Relaxed crystal structures

TbFe2Al10 (Cmcm), relaxed in r2SCAN:
{"group": "Cmcm", "cell": {"a": 8.882, "b": 10.088, "c": 8.915}, "sites": [["Tb", "4c", 0, 0.1247, 0.25], ["Fe", "8d", 0.25, 0.25, 0], ["Al", "8e", 0.2275, 0, 0], ["Al", "8f", 0, 0.1598, 0.5973], ["Al", "8f", 0, 0.3756, 0.0509], ["Al", "8g", 0.1505, 0.6287, 0.25], ["Al", "8g", 0.2282, 0.3603, 0.25]]}

TbFe2Ge2 (I4/mmm), relaxed in r2SCAN:
{"group": "I4/mmm", "cell": {"a": 3.923, "c": 10.87}, "sites": [["Tb", "2a", 0, 0, 0], ["Fe", "4d", 0, 0.5, 0.25], ["Ge", "4e", 0, 0, 0.3855]]}

TbV2Fe10 (Immm), relaxed in r2SCAN:
{"group": "Immm", "cell": {"a": 4.796, "b": 8.361, "c": 8.709}, "sites": [["Tb", "2a", 0, 0, 0], ["V", "4i", 0, 0, 0.3567], ["Fe", "4g", 0, 0.3577, 0], ["Fe", "4h", 0, 0.2902, 0.5], ["Fe", "4j", 0.5, 0, 0.2293], ["Fe", "8k", 0.25, 0.25, 0.25]]}

TbFe6Ge6 (Cmcm), relaxed in r2SCAN:
{"group": "Cmcm", "cell": {"a": 8.178, "b": 17.703, "c": 5.129}, "sites": [["Tb", "4c", 0, 0.1275, 0.25], ["Fe", "8d", 0.25, 0.25, 0], ["Fe", "8e", 0.2499, 0, 0], ["Fe", "8g", 0.2495, 0.3751, 0.25], ["Ge", "4c", 0, 0.2955, 0.25], ["Ge", "4c", 0, 0.46, 0.25], ["Ge", "4c", 0, 0.7895, 0.25], ["Ge", "4c", 0, 0.9579, 0.25], ["Ge", "8g", 0.1535, 0.6247, 0.25]]}

TbFe6Sn6 (Cmcm), relaxed in r2SCAN:
{"group": "Cmcm", "cell": {"a": 8.969, "b": 18.713, "c": 5.424}, "sites": [["Tb", "4c", 0, 0.1283, 0.25], ["Fe", "8d", 0.25, 0.25, 0], ["Fe", "8e", 0.2468, 0, 0], ["Fe", "8g", 0.247, 0.8751, 0.25], ["Sn", "4c", 0, 0.2956, 0.25], ["Sn", "4c", 0, 0.46, 0.25], ["Sn", "4c", 0, 0.7893, 0.25], ["Sn", "4c", 0, 0.9581, 0.25], ["Sn", "8g", 0.1637, 0.6247, 0.25]]}

TbFe6Ga6 (Immm), relaxed in r2SCAN:
{"group": "Immm", "cell": {"a": 5.009, "b": 8.564, "c": 8.62}, "sites": [["Tb", "2a", 0, 0, 0], ["Fe", "4h", 0, 0.2578, 0.5], ["Fe", "8k", 0.25, 0.25, 0.25], ["Ga", "4g", 0, 0.3337, 0], ["Ga", "4i", 0, 0, 0.346], ["Ga", "4j", 0.5, 0, 0.1887]]}

TbFe6Ge6 (Immm), relaxed in r2SCAN:
{"group": "Immm", "cell": {"a": 5.129, "b": 8.175, "c": 8.851}, "sites": [["Tb", "2a", 0, 0, 0], ["Fe", "4h", 0, 0.248, 0.5], ["Fe", "8k", 0.25, 0.25, 0.25], ["Ge", "4g", 0, 0.3471, 0], ["Ge", "4i", 0, 0, 0.336], ["Ge", "4j", 0.5, 0, 0.1676]]}

TbFe4Al8 (I4/mmm), relaxed in r2SCAN:
{"group": "I4/mmm", "cell": {"a": 8.724, "c": 4.994}, "sites": [["Tb", "2a", 0, 0, 0], ["Fe", "8f", 0.25, 0.25, 0.25], ["Al", "8i", 0.3417, 0, 0], ["Al", "8j", 0.2776, 0.5, 0]]}

TbMoFe11 (Imm2), relaxed in r2SCAN:
{"group": "Imm2", "cell": {"a": 4.805, "b": 8.47, "c": 8.549}, "sites": [["Tb", "2a", 0, 0, 0], ["Mo", "2a", 0, 0, 0.3711], ["Fe", "2a", 0, 0, 0.6487], ["Fe", "2b", 0, 0.5, 0.2746], ["Fe", "2b", 0, 0.5, 0.737], ["Fe", "4d", 0, 0.2891, 0.5095], ["Fe", "4d", 0, 0.3558, 0.0093], ["Fe", "8e", 0.2485, 0.2485, 0.7562]]}

TbV4Fe8 (I4/mmm), relaxed in r2SCAN:
{"group": "I4/mmm", "cell": {"a": 8.618, "c": 4.745}, "sites": [["Tb", "2a", 0, 0, 0], ["V", "8i", 0.3581, 0, 0], ["Fe", "8f", 0.25, 0.25, 0.25], ["Fe", "8j", 0.2727, 0.5, 0]]}

TbFe2B2 (I4/mmm), relaxed in r2SCAN:
{"group": "I4/mmm", "cell": {"a": 3.488, "c": 9.936}, "sites": [["Tb", "2a", 0, 0, 0], ["Fe", "4d", 0, 0.5, 0.25], ["B", "4e", 0, 0, 0.3602]]}
